Relaxed surfaces of La4B6O15 (C2/c)

Miller indices refer to the conventional cell with roughly a = 12.0 Å, b = 4.4 Å, c = 19.5 Å, beta = 97.5°. A slab's termination, or an adsorbate's site, needn't be the most stable one. Unless it was free, the lattice is the bulk crystal's, which may come from another functional.

A (001) slab (12 B, 8 La and 30 O atoms), relaxed in LDA:
50
Lattice="4.4208 0 0 -2.2104 6.0221 0 0 0 33.9126" pbc="T T F"
O -1.75 5.398 7.888
B 1.399 4.974 8.204
O 1.154 3.661 8.415
O 0.486 5.974 8.57
B -0.918 5.737 9.026
La -0.895 2.542 9.095
O 0.771 0.934 9.682
O -0.949 4.681 10.031
B 1.228 1.466 11.015
O 2.659 1.473 11.019
La 1.284 5.041 11.118
O 0.621 2.767 11.175
O 0.683 0.611 12.117
La 3.483 2.178 13.14
O -1.548 4.461 13.082
B -0.967 5.78 13.201
O 0.461 5.812 13.176
O 1.198 2.589 14.302
O 0.805 0.275 14.537
La 1.281 4.769 15.143
B 1.295 1.481 15.222
O 2.712 1.281 15.63
O -0.944 3.627 16.058
O 0.479 1.649 16.422
B 3.55 2.157 16.421
B -1.339 3.866 17.492
O 1.732 4.373 17.491
O 3.154 2.395 17.854
O -0.502 4.741 18.282
B 0.915 4.541 18.691
La 0.93 1.253 18.77
O 1.406 5.747 19.375
O 1.012 3.433 19.61
O 1.749 0.21 20.736
B 3.178 0.242 20.711
O 3.759 1.561 20.831
La -1.273 3.844 20.773
O 1.528 5.411 21.795
O 1.589 3.255 22.738
La 0.926 0.981 22.794
O -0.449 4.549 22.894
B 0.982 4.556 22.897
O 3.159 1.341 23.881
O 1.439 5.088 24.23
La 3.105 3.48 24.817
B 3.129 0.285 24.886
O 1.724 0.048 25.343
O 1.056 2.361 25.498
B 0.812 1.048 25.708
O 3.96 0.624 26.024

A (100) slab (24 B, 16 La and 60 O atoms), relaxed in LDA:
100
Lattice="4.4208 0 0 0 19.4844 0 0 0 26.6087" pbc="T T F"
O 1.238 6.68 8.112
O 3.183 16.422 8.112
O 1.318 0.65 8.284
O 0.417 3.649 8.312
O 3.103 10.392 8.284
O 4.004 13.391 8.312
La 3.521 5.688 8.623
La 0.9 15.43 8.623
O 0.49 8.972 8.652
B 3.529 9.178 8.653
O 3.931 18.714 8.652
B 0.892 18.921 8.653
La 3.486 1.716 8.809
La 0.935 11.458 8.809
B 1.282 7.762 9.006
B 3.139 17.504 9.006
O 2.738 8.174 9.184
O 1.683 17.917 9.184
O 2.525 3.721 9.548
O 1.896 13.464 9.548
B 1.103 3.702 9.571
B 3.318 13.444 9.571
O 0.592 4.902 10.334
O 0.782 7.34 10.34
O 3.829 14.645 10.334
O 3.639 17.082 10.34
O 0.666 2.489 10.354
O 3.755 12.232 10.354
O 2.64 6.004 10.961
B 1.209 6.071 11.018
O 1.781 15.747 10.961
B 3.211 15.813 11.018
O 2.671 1.457 11.382
O 1.75 11.2 11.382
B 1.249 1.9 11.559
B 3.172 11.642 11.559
La 3.464 8.072 11.808
La 0.957 17.814 11.808
O 0.448 0.717 11.86
O 3.972 10.459 11.86
La 3.436 4.023 11.981
La 0.985 13.765 11.981
B 3.524 0.791 12.37
O 0.663 6.124 12.359
B 0.897 10.533 12.37
O 3.758 15.866 12.359
O 1.196 2.94 12.564
O 3.225 12.682 12.564
O 1.27 9.151 12.833
O 3.151 18.893 12.833
O 3.48 1.367 13.775
O 0.941 11.109 13.775
O 3.406 7.578 14.045
O 1.015 17.32 14.045
B 1.314 9.727 14.238
B 3.107 19.469 14.238
O 2.874 4.394 14.25
O 1.547 14.136 14.25
La 1.226 6.495 14.628
La 3.195 16.237 14.628
O 1.762 0.058 14.748
O 2.659 9.801 14.748
La 1.254 2.446 14.801
La 3.167 12.188 14.801
B 3.459 8.618 15.05
B 0.962 18.36 15.05
O 0.46 9.06 15.227
O 3.961 18.803 15.227
B 3.42 4.447 15.59
O 0.429 4.513 15.647
B 1.001 14.189 15.59
O 3.991 14.256 15.647
O 2.992 3.178 16.269
O 2.803 5.615 16.274
O 2.876 8.028 16.255
O 1.429 12.92 16.269
O 1.618 15.358 16.274
O 1.544 17.771 16.255
B 3.313 6.816 17.037
B 1.107 16.558 17.037
O 0.314 6.796 17.06
O 4.106 16.539 17.06
O 0.527 2.343 17.425
O 3.894 12.086 17.425
B 3.492 2.756 17.603
B 0.929 12.498 17.603
La 1.275 8.802 17.8
La 3.145 18.544 17.8
B 1.318 1.339 17.956
O 2.7 1.546 17.957
La 1.311 4.83 17.986
B 3.102 11.082 17.956
O 1.721 11.288 17.957
La 3.11 14.572 17.986
O 0.893 0.126 18.325
O 2.627 6.869 18.296
O 3.528 9.868 18.325
O 1.794 16.611 18.296
O 3.448 3.838 18.497
O 0.973 13.58 18.497

A (113) slab (36 B, 24 La and 90 O atoms), relaxed in LDA:
150
Lattice="6.4149 0 0 2.2142 23.4655 0 0 0 27.9718" pbc="T T F"
O 5.594 12.072 7.919
B 6.608 12.842 8.354
O 1.409 12.26 8.564
O 8.063 19.543 8.76
O 6.426 14.11 8.905
O 4.071 14.657 8.858
O 4.357 9.938 8.992
La 6.643 10.149 9.116
B 5.315 14.917 9.189
La 3.656 12.328 9.264
B 8.142 18.438 9.52
O 4.969 0.333 9.556
La 2.833 0.725 9.685
O 7.087 17.612 9.714
La 8.027 21.538 9.698
O 3.203 8.053 9.998
B 3.601 9.488 10.088
O 5.595 15.856 10.195
O 3.843 21.958 10.212
O 2.397 10.32 10.299
O 2.921 18.175 10.257
O 3.601 2.643 10.394
O 1.79 6.215 10.594
B 6.931 6.767 10.612
O 6.756 8.086 10.597
B 6.876 16.545 10.624
O 5.803 11.531 10.732
B 4.709 21.056 10.725
O 6.549 3.731 10.753
O 1.47 15.542 10.759
B 2.641 7.312 10.937
O 6.014 21.499 10.859
O 5.827 5.995 10.971
B 5.76 4.646 11.288
O 4.105 13.628 11.319
O 4.405 19.864 11.314
O 4.424 9.605 11.364
La 3.532 16.012 11.44
B 3.071 19.066 11.387
La 6.682 13.669 11.498
O 2.019 20.024 11.524
La 5.482 1.605 11.554
O 1.466 1.459 11.693
La 2.296 3.849 11.745
B 5.209 10.791 11.816
O 3.456 0.228 11.914
O 6.589 17.108 12.008
O 7.773 22.641 12.043
B 6.368 22.388 12.106
O 4.854 4.323 12.308
O 2.873 7.499 12.292
O 2.155 12.702 12.435
B 3.586 12.94 12.449
O 3.206 18.178 12.546
O 4.229 11.595 12.579
B 2.425 0.984 12.689
La 5.387 7.936 12.737
La 2.195 10.161 12.685
O 6.205 10.294 12.756
La 6.475 19.308 12.971
O 5.493 15.423 13.163
B 6.642 16.322 13.229
La 3.142 21.55 13.195
O 5.857 21.649 13.189
O 3.009 2.234 13.3
O 1.708 5.697 13.413
O 1.562 15.66 13.543
B 2.122 7.097 13.568
O 1.91 0.192 13.736
B 5.353 4.321 13.701
O 3.886 13.685 13.709
O 6.748 3.752 13.777
O 1.063 8.013 13.797
O 6.221 13.274 13.81
B 3.119 18.603 13.924
B 5.188 14.282 14.048
O 5.03 1.407 14.175
O 5.76 5.667 14.195
O 4.183 9.228 14.235
O 2.087 19.611 14.162
B 0.74 5.098 14.271
O 4.421 19.2 14.263
B 3.971 2.322 14.404
O 6.746 17.225 14.429
O 4.385 3.723 14.559
O 3.084 7.185 14.672
B 1.665 16.563 14.743
O 2.45 11.236 14.782
La 5.165 11.335 14.777
O 2.814 17.462 14.808
La 1.832 13.577 15
La 0.706 1.483 15.235
O 8.517 22.591 15.216
B 3.669 8.435 15.282
La 6.113 22.724 15.287
O 5.101 14.707 15.426
O 4.078 21.289 15.393
B 4.721 19.945 15.523
O 6.152 20.183 15.537
O 3.22 1.921 15.68
O 1.239 5.096 15.664
O 6.949 10.244 15.929
B 1.94 10.497 15.866
O 1.718 15.777 15.963
O 2.637 9.191 16.058
La 3.797 5.571 16.227
B 3.098 22.094 16.156
O 4.627 7.96 16.279
La 7.026 7.815 16.418
O 6.288 12.861 16.447
La 4.776 16.873 16.532
La 8.04 19.216 16.474
B 5.236 13.819 16.585
O 3.883 23.28 16.608
B 6.748 4.774 16.684
O 3.902 13.021 16.657
O 4.202 19.257 16.652
B 3.452 2.107 17.035
O 6.681 3.425 17.001
O 2.293 11.386 17.113
O 5.959 5.688 17.219
B 3.598 11.828 17.247
O 6.837 17.343 17.212
O 2.505 21.354 17.24
B 7.846 16.34 17.348
O 5.752 1.334 17.374
B 5.578 2.652 17.36
O 4.303 3.205 17.378
O 2.492 6.777 17.577
O 5.387 14.71 17.714
O 5.911 22.565 17.673
O 4.465 10.927 17.76
O 2.712 17.029 17.777
B 4.706 23.397 17.884
O 2.89 1.367 17.974
La 3.26 8.694 18.287
La 6.695 11.347 18.274
O 7.635 15.273 18.258
O 1.124 9.087 18.416
B 6.58 14.447 18.452
La 4.652 20.557 18.707
B 2.993 17.968 18.783
La 8.079 22.736 18.856
O 3.951 22.947 18.979
O 4.236 18.228 19.114
O 1.882 18.775 19.066
O 6.66 13.342 19.212
O 6.898 20.625 19.408
B 8.114 20.042 19.618
O 2.713 20.813 20.053

A (11-3) slab (36 B, 24 La and 90 O atoms), relaxed in LDA with the first 58 atoms held:
150
Lattice="6.4149 0 0 -0.5106 22.5293 0 0 0 26.1963" pbc="T T F"
O 4.912 3.765 11.13
O 2.91 7.764 11.059
La 5.451 7.791 11.114
La 2.506 5.449 11.258
La 1.875 19.214 11.379
La 5.345 16.873 11.523
O 5.883 20.898 11.507
B 4.023 10.491 11.598
O 1.471 16.9 11.578
O 4.224 19.235 11.602
O 3.899 11.942 11.689
B 0.429 21.939 11.904
O 3.513 2.062 11.957
O 2.724 9.924 11.991
B 2.394 8.473 12.185
O 1.168 2.723 12.323
O 0.958 8.41 12.336
B 5.257 19.864 12.394
O 5.033 9.944 12.471
O 0.061 14.541 12.45
O 4.483 6.266 12.63
La 0.697 11.001 12.641
O 4.009 14.144 12.584
O 1.502 21.304 12.631
O -0.151 18.819 12.745
O 0.261 0.409 12.774
B 2.571 2.625 12.892
B 3.912 12.681 12.927
La 3.533 22.429 12.912
B 0.798 1.643 13.305
La 5.739 4.369 13.285
B 5.361 14.116 13.269
O 3.107 3.86 13.423
O 3.009 7.978 13.452
O 1.356 5.493 13.565
O 5.264 12.654 13.612
La 2.161 15.796 13.556
O 4.789 20.532 13.566
O 2.797 12.256 13.746
O 4.239 16.854 13.725
B 4.016 6.934 13.802
O 2.2 1.545 13.873
O 1.899 18.388 13.86
B 0.464 18.324 14.012
O 6.271 2.206 14.239
O 0.134 16.873 14.205
B 2.428 4.859 14.292
O 5.374 14.855 14.507
O 5.048 7.563 14.594
O 1.387 9.898 14.618
B 5.249 16.307 14.598
O 3.389 5.899 14.689
La 3.928 9.925 14.673
La 0.983 7.583 14.817
La 0.352 21.349 14.939
O 4.871 0.503 15.066
O -0.053 19.034 15.137
La 3.822 19.007 15.082
O -0.371 16.59 7.583
O 0.833 18.706 7.859
O 3.025 14.81 7.966
O 5.293 9.872 8.087
La 0.798 14.578 8.136
O 4.308 7.751 8.193
La 3.788 16.944 8.154
B 5.452 8.533 8.322
O 5.188 0.018 8.506
B 0.254 17.518 8.502
B 1.707 19.582 8.462
O 3.012 19.213 8.643
B 3.823 6.552 8.846
O 2.847 0.49 8.933
O 2.494 6.542 8.861
O 0.125 8.033 8.92
O 1.575 12.467 8.939
B 4.223 0.768 9.076
O 5.52 12.085 9.088
O 1.191 20.718 9.066
O -0.041 4.103 9.239
La 2.238 8.9 9.165
O 1.411 16.727 9.156
B 5.42 10.647 9.303
La 4.958 20.505 9.39
O 5.689 17.975 9.484
La 0.845 2.182 9.73
O 4.599 5.847 9.71
B 0.5 12.023 9.723
B 1.93 21.933 9.82
O 4.649 1.795 9.882
La 3.678 13.56 9.905
O 0.378 10.534 9.992
O 2.774 3.377 10.118
O 5.768 14.706 10.133
B 5.71 4.739 10.247
O 4.312 10.142 10.175
O 3.409 16.26 10.349
B 1.96 16.191 10.446
O 3.028 21.361 10.512
O 1.642 14.741 10.602
B 3.916 2.766 10.711
O 0.881 22.514 10.659
O 0.464 12.719 11.014
B 0.337 14.159 11.052
O 0.093 5.551 11.15
O 2.765 21.246 15.046
B 2.521 12.638 15.144
O 2.393 14.078 15.182
B 5.867 1.503 15.485
O 1.977 4.283 15.537
O 1.216 12.056 15.594
O 6.245 5.437 15.684
O 5.863 10.537 15.848
B 0.897 10.607 15.75
B 3.563 22.059 15.949
O 4.961 16.656 16.021
O 0.594 0.891 16.078
O 3.504 12.091 16.063
O 2.48 16.264 16.204
O 5.134 2.473 16.314
La 5.594 13.238 16.292
B 0.928 4.865 16.376
La 2.523 2.086 16.466
B 2.358 14.775 16.473
O 4.673 20.95 16.486
O 3.584 8.823 16.712
La 4.314 6.293 16.806
B 3.852 16.151 16.893
O 3.409 0.165 16.957
O 1.447 10.07 17.04
La 0.62 17.897 17.032
B 5.561 3.501 17.12
O 1.667 6.08 17.131
O 3.752 14.713 17.108
O 0.521 3.778 17.263
O 1.283 14.33 17.257
O 2.732 18.764 17.276
O 0.363 20.256 17.335
B 5.449 20.245 17.351
O -0.155 7.585 17.553
O 4.596 4.25 17.691
B 1.151 7.216 17.735
B 2.604 9.28 17.694
B 3.821 18.265 17.874
La 5.485 9.853 18.043
O 4.965 19.047 18.003
La 2.06 12.219 18.06
O 3.98 16.925 18.11
O -0.167 11.988 18.231
O 2.024 8.092 18.337
O 3.229 10.208 18.613

A (111) slab (36 B, 24 La and 90 O atoms), relaxed in LDA with the first 53 atoms held:
150
Lattice="6.4149 0 0 -0.8324 19.9623 0 0 0 27.5598" pbc="T T F"
O 0.144 1.806 11.618
O 1.335 13.712 11.706
B 3.59 10.643 11.837
O 2.475 9.761 12.108
O 1.05 16.118 12.07
B 3.844 0.551 12.263
O 4.215 2.008 12.346
O 1.544 3.589 12.252
B 0.549 7.18 12.333
O 4.942 10.135 12.298
B 2.171 4.948 12.368
O 5.528 7.028 12.393
O 3.101 15.02 12.544
O 5.247 0.077 12.592
O 3.687 11.913 12.64
B 1.665 14.867 12.605
B 0.043 17.1 12.569
B 5.617 1.534 12.674
O 0.67 18.458 12.685
O -0.261 12.287 12.829
O 1.164 5.93 12.868
B 5.039 11.405 13.101
O 0.879 8.335 13.232
O 2.902 0.279 13.32
O 3.203 4.824 13.372
B 2.178 9.012 13.36
La 5.553 4.679 13.543
O 3.188 8.007 13.582
B 1.631 18.904 13.706
La 5.023 14.582 13.842
O 2.704 17.941 13.763
O 6.154 2.021 13.927
O 1.149 14.562 13.9
O -0.424 16.733 13.867
La 2.371 2.476 14.194
La 5.267 8.627 14.455
O 2.054 9.965 14.459
O 5.052 11.04 14.495
La 1.839 12.378 14.499
La 4.735 18.529 14.761
O 0.952 18.984 15.028
O 1.115 4.272 15.088
La 2.083 6.423 15.112
O 5.957 6.443 15.055
B 5.475 2.101 15.249
O 4.402 3.064 15.192
O 3.917 12.998 15.373
La 1.553 16.326 15.412
O 5.036 0.763 15.635
B 4.928 11.992 15.595
O 3.903 16.181 15.582
O -0.188 12.67 15.723
B 2.067 9.6 15.854
O 2.808 17.311 8.041
O 4.139 10.791 8.175
B 5.206 11.59 8.3
O 2.669 4.824 8.378
O 0.852 7.778 8.371
O 0.125 11.205 8.378
O 5.82 3.009 8.465
B 2.128 8.104 8.528
O 4.757 15.965 8.511
B 5.441 1.639 8.604
B 3.528 5.836 8.602
O 3.157 7.168 8.572
O 0.315 1.084 8.716
O 5.229 12.906 8.74
B 3.479 16.259 8.689
B 1.942 18.099 8.74
O 2.013 19.472 8.753
O 1.271 13.427 8.945
B 0.582 2.434 8.996
O 2.468 9.332 9.049
O 4.267 1.306 9.069
O 4.729 5.608 9.22
B 0.292 12.494 9.155
B 3.766 10.015 9.324
La 0.656 5.736 9.447
La 0.189 15.398 9.706
O 2.769 15.633 9.719
O 1.064 17.604 9.663
B 3.035 19.9 9.684
O 4.727 9.048 9.792
O 1.366 2.988 9.909
O 4.117 19.038 9.872
La 3.816 3.54 10.185
La 0.419 9.709 10.329
O 3.497 10.976 10.44
La 3.324 13.391 10.361
O 0.192 12.04 10.55
La -0.191 19.384 10.662
O 3.232 0.19 11.004
O 1.062 7.45 11.019
O 5.95 4.089 11.128
O 2.641 5.329 11.066
La 3.647 7.565 11.166
B 0.569 3.139 11.315
O 5.432 14.023 11.357
La 3.104 17.295 11.443
B 0.035 13.027 11.593
O 5.42 17.231 11.578
O 0.98 8.685 16.137
O -0.451 15.058 16.096
O 2.676 0.985 16.328
O 0.05 2.531 16.256
B 5.429 6.129 16.329
O 3.436 9.08 16.305
B 1.442 19.5 16.286
B 0.639 3.886 16.374
O 3.989 6.02 16.387
B 4.071 0.506 16.645
B 4.964 16.058 16.553
O 5.614 17.402 16.618
O 2.863 19.021 16.625
O 2.164 10.839 16.66
B 0.14 13.807 16.668
O 1.575 13.997 16.653
O 5.996 4.845 16.846
O 4.626 11.218 16.823
B 3.514 10.346 17.096
O 5.786 7.235 17.252
O 0.473 19.272 17.337
O 1.641 3.817 17.43
B 0.642 8 17.468
O 1.654 6.955 17.697
O 1.277 17.038 17.699
B 0.078 17.91 17.724
La 4.02 3.618 17.773
O 4.59 1.003 17.908
O 4.543 15.705 17.867
O -0.364 13.526 17.99
La 3.481 13.689 18.018
La 0.785 1.538 18.266
La 3.759 7.55 18.333
La 0.182 11.149 18.402
O 0.405 8.914 18.511
O 3.567 10.015 18.532
La 3.407 17.588 18.717
La 0.302 5.265 19.03
O -0.588 17.778 18.981
B 3.713 0.826 19.059
O 5.961 3.212 19.121
La 0.345 15.519 19.145
O 2.884 1.899 19.224
O 4.48 5.575 19.153
B 3.473 11.235 19.285
O 2.266 11.864 19.296
O 2.48 15.392 19.446
O 4.615 11.845 19.625
O 2.919 19.629 19.694

A (31-2) slab (48 B, 32 La and 120 O atoms), relaxed in LDA with the first 96 atoms held:
200
Lattice="8.9576 0 0 0.7252 19.7495 0 0 0 29.5705" pbc="T T F"
O 3.685 1.59 12.106
O 5.06 6.29 12.051
O 0.986 5.155 12.211
La 9.443 15.018 12.18
La 3.853 17.032 12.189
B 1.906 19.442 12.236
O 6.655 9.588 12.346
O 7.199 13.982 12.316
O 7.552 5.129 12.585
O 1.445 18.059 12.612
O 2.02 7.793 12.742
B 3.232 8.58 12.665
B 7.305 17.24 12.702
O 3.106 10.073 12.81
B 6.162 10.899 12.757
O 5.158 15.156 12.805
O 8.111 2.02 13.027
B 8.87 5.378 13.124
O 4.796 3.335 13.223
La 0.688 11.102 13.242
O 7.335 11.689 13.164
La 4.061 13.115 13.246
O 1.151 0.712 13.262
La 3.209 5.405 13.417
La 6.582 7.418 13.421
O 2.474 15.185 13.44
O 6.119 17.807 13.401
O 8.893 6.831 13.499
B 7.359 13.141 13.538
O 8.117 16.5 13.635
O 2.112 3.364 13.858
B 1.108 7.62 13.906
O 4.164 8.447 13.853
O 5.251 10.727 13.921
B 8.924 1.279 13.961
B 4.038 9.94 13.998
O 5.825 0.461 14.051
O 8.676 13.39 14.078
O 9.029 4.537 14.347
O 0.616 8.932 14.317
B 6.09 18.827 14.427
La 3.417 1.488 14.474
La 6.785 3.502 14.483
O 6.285 13.365 14.452
O 8.206 0.195 14.625
O 2.211 12.23 14.612
O 3.586 16.93 14.557
B 2.924 15.597 14.75
B 1.074 3.538 14.821
O 4.749 18.94 14.946
O 0.412 2.205 15.013
O 1.787 6.905 14.959
B 6.866 0.307 15.143
O 6.671 5.77 15.119
La 6.17 15.633 15.087
La 9.538 17.647 15.096
O 3.927 14.597 15.223
O 3.382 10.203 15.254
O 4.28 5.744 15.493
O 7.13 18.674 15.52
O 7.705 8.408 15.649
B 8.917 9.195 15.572
B 4.032 17.855 15.609
O 8.791 10.688 15.717
B 2.89 11.514 15.665
O 1.886 15.771 15.713
O 4.838 2.635 15.935
B 5.597 5.993 16.032
O 1.524 3.95 16.131
La 6.373 11.717 16.149
O 4.062 12.304 16.072
O 6.836 1.327 16.169
La 0.789 13.73 16.154
La 8.894 6.02 16.324
La 3.309 8.033 16.329
O 8.159 15.8 16.347
O 2.846 18.422 16.309
O 5.62 7.446 16.407
B 4.086 13.756 16.446
O 4.845 17.115 16.543
O 7.797 3.979 16.765
B 6.793 8.235 16.813
O 0.892 9.062 16.761
O 1.978 11.341 16.829
B 5.651 1.894 16.869
B 0.766 10.555 16.906
O 2.553 1.076 16.959
O 5.403 14.005 16.986
O 6.301 9.547 17.224
O 5.756 5.152 17.255
B 2.817 19.442 17.335
La 0.145 2.103 17.382
La 3.512 4.117 17.391
O 3.012 13.98 17.36
O 7.896 12.845 17.52
O 9.271 17.545 17.465
O 5.393 15.394 7.984
O 1.161 15.728 8.69
La 3.99 14.232 9.076
B 0.677 14.471 9.125
O 5.084 12.176 9.153
La 6.876 16.402 9.157
O 1.541 13.43 9.285
O 8.125 5.762 9.375
O 6.875 18.788 9.362
O 1.032 8.891 9.599
O 8.369 14.444 9.569
O 1.873 4.423 9.732
O 5.379 7.162 9.854
B 1.451 16.414 9.885
B 5.659 18.717 9.919
O 6.294 9.435 9.95
O 1.533 11.125 10.016
B 6.338 8.054 10.107
B 0.672 10.04 10.099
O 4.949 17.587 10.116
La 0.824 6.672 10.274
La 3.95 10.581 10.289
La 7.046 12.564 10.286
O 8.065 2.754 10.402
B 2.948 4.771 10.417
O 3.318 6.118 10.435
O 9.46 17.248 10.418
O 4.508 0.187 10.485
La 6.641 4.699 10.464
B 1.605 12.523 10.526
O 5.743 14.566 10.569
O 2.452 15.905 10.634
O 8.442 10.258 10.868
O 5.472 2.736 10.989
B 4.395 6.961 10.98
O 7.459 7.913 10.956
La 6.91 0.948 11.148
B 7.31 9.393 11.083
O 2.921 12.681 11.103
O 0.916 19.599 11.163
B 3.553 0.462 11.389
O 3.439 3.91 11.39
O 3.885 8.29 11.386
O 0.547 12.778 11.437
La 0.978 2.898 11.491
B 9.368 18.25 11.526
O 6.934 16.275 11.643
O 5.448 11.602 11.748
O 3.268 19.341 11.682
B 4.458 2.931 11.899
B 6.213 15.013 11.862
O 8.046 18.321 12.041
O 4.909 0.813 17.529
B 6.742 4.122 17.708
B 8.498 16.203 17.671
O 7.507 7.533 17.823
O 6.021 2.86 17.927
O 1.455 19.543 17.889
B 3.588 0.884 18.045
O 3.451 6.356 18.134
La 3.02 16.237 18.08
O 9.071 10.845 18.185
O 0.559 15.225 18.18
B 9.403 18.673 18.181
La 6.046 18.186 18.423
O 3.807 19.285 18.407
O 1.077 6.454 18.468
B 5.646 9.742 18.488
O 5.496 11.221 18.615
B 8.561 12.173 18.591
O 7.484 16.399 18.582
O 4.514 8.877 18.703
O 1.546 3.23 18.936
O 7.213 4.569 19.001
B 2.393 6.611 19.045
O 0.68 13.016 19.136
La 6.314 14.436 19.106
O 8.447 18.948 19.086
O 3.496 1.887 19.153
B 1.05 14.364 19.153
O 4.891 16.381 19.168
La 5.909 6.57 19.285
La 9.005 8.553 19.282
La 3.174 12.463 19.297
O 8.007 1.548 19.455
B 3.326 9.095 19.472
B 6.618 11.08 19.464
O 2.465 8.01 19.555
O 6.661 9.699 19.62
B 7.296 0.418 19.651
B 2.547 2.721 19.686
O 7.577 11.973 19.716
O 2.125 14.711 19.838
O 4.587 4.691 20.001
O 2.966 10.244 19.972
O 6.081 0.347 20.209
O 4.831 13.372 20.195
O 2.457 5.704 20.286
La 6.08 2.733 20.413
B 3.321 4.664 20.446
O 7.872 6.958 20.418
La 8.966 4.902 20.495
O 2.836 3.407 20.881
O 7.562 3.741 21.586

A (11-3) slab (36 B, 24 La and 90 O atoms), relaxed in LDA with the first 70 atoms held:
150
Lattice="6.4149 0 0 -0.5106 22.5293 0 0 0 29.17" pbc="T T F"
O 3.502 21.142 12.133
O 3.224 6.475 12.167
B 5.797 9.127 12.22
O 2.327 19.124 12.434
O 2.002 11.831 12.522
O 4.755 14.166 12.546
B 2.203 20.575 12.526
O 0.343 10.168 12.617
La 0.881 14.193 12.601
La 4.351 11.852 12.745
La 4.231 3.087 12.866
La 1.286 0.746 13.01
O 1.824 4.772 12.994
O 3.826 0.773 13.065
O 0.165 3.108 13.089
B 5.868 16.893 13.085
O 5.744 18.345 13.176
B 2.785 5.812 13.391
O 5.358 8.464 13.444
O 4.569 16.327 13.478
B 4.239 14.876 13.672
O 3.013 9.125 13.81
O 2.803 14.812 13.823
B 1.197 3.737 13.881
O 1.906 20.944 13.937
O 0.464 16.346 13.958
O 3.858 5.177 14.118
O -0.087 12.668 14.117
La 2.542 17.404 14.128
O 5.854 20.546 14.071
O 2.204 2.692 14.231
O 2.106 6.811 14.26
La 5.889 6.302 14.399
B 4.416 9.028 14.378
B 5.757 19.084 14.414
B 2.643 8.046 14.792
La 1.17 10.772 14.771
B 0.791 20.519 14.756
O 4.952 10.262 14.91
O 4.854 14.381 14.939
La 4.006 22.199 15.042
O 0.73 4.405 15.053
O 3.201 11.896 15.052
O 0.694 19.056 15.099
O 0.18 0.727 15.212
O 4.642 18.659 15.233
O 4.255 2.261 15.347
B 5.861 13.336 15.289
O 4.045 7.948 15.36
B 2.819 2.197 15.498
O 2.489 0.747 15.692
O 1.701 8.609 15.726
B 4.273 11.261 15.779
O 0.804 21.258 15.994
B 1.19 0.18 16.085
O 0.478 13.965 16.081
O 3.232 16.3 16.105
O 5.234 12.302 16.176
La 5.773 16.327 16.16
La 2.828 13.986 16.304
La 2.707 5.222 16.425
O 2.303 2.907 16.624
La 6.177 2.88 16.569
O 5.057 5.242 16.648
O 0.301 6.906 16.553
B 4.345 19.027 16.644
O 4.221 20.479 16.735
B 1.262 7.946 16.95
O 3.834 10.599 17.003
O 3.046 18.461 17.037
O 1.568 10.425 7.636
B 2.255 9.436 8.27
O 3.557 9.671 8.726
O 1.526 8.427 8.833
O -0.062 12.093 8.967
La 5.976 9.869 9.144
La 2.415 12.074 9.06
O 2.896 4.043 9.384
O 0.712 16.23 9.616
B 0.776 14.878 9.763
B 3.908 3.471 9.853
O 1.973 14.255 9.939
O 5.995 14.23 10.007
B 5.746 12.723 10.082
O 4.333 12.535 10.239
O 5.008 3.058 10.348
O 0.794 6.236 10.27
O 4.847 6.959 10.524
O 1.502 10.544 10.56
O 1.14 18.33 10.625
O 3.653 18.257 10.645
B -0.132 7.046 10.703
La 4.025 15.698 10.792
La 0.908 3.958 10.87
La 2.688 8.469 10.883
B 0.904 16.909 10.884
B 2.441 18.524 11.157
O 0.222 8.186 11.414
O 4.75 9.69 11.406
O -0.009 12.252 11.364
La 5.661 19.987 11.481
O 2.3 2.329 11.563
B 4.449 6.156 11.593
B 0.986 11.19 11.744
O 2.024 16.411 11.692
O -0.332 16.594 11.672
O 1.147 21.098 11.727
O 5.754 0.056 11.799
O 5.323 5.277 12.074
B 3.989 22.432 12.241
B 2.559 17.17 16.929
O 1.735 11.797 17.096
B 6.073 5.883 17.426
O 1.305 17.017 17.371
O 5.4 18.504 17.443
O 0.976 0.479 17.498
O 5.034 0.662 17.478
B 2.61 10.918 17.577
O 4.759 14.744 17.607
La 0.887 19.615 17.689
O 0.652 4.821 17.806
O 2.309 7.383 17.764
O 0.421 8.887 17.756
B 4.107 21.079 18.013
B 6.155 0.164 18.286
La 4.371 8.605 18.287
La -0.265 13.115 18.3
La 3.033 1.376 18.378
B 0.776 10.027 18.467
O 2.895 21.345 18.525
O 5.407 21.272 18.545
O 5.556 6.529 18.61
O 2.211 10.114 18.646
O 2.051 14.016 18.822
O 2.726 4.539 18.931
O -0.15 10.837 18.9
B 1.313 4.35 19.088
O 1.064 2.843 19.163
O 5.085 2.818 19.231
B 3.151 13.602 19.317
B 6.283 2.195 19.407
O 6.347 0.844 19.554
O 4.162 13.031 19.786
La 1.082 7.204 20.026
La 4.644 4.999 20.11
O 0.705 4.98 20.203
O 5.533 8.646 20.337
O 3.502 7.402 20.444
B 4.804 7.637 20.9
O 5.491 6.648 21.534
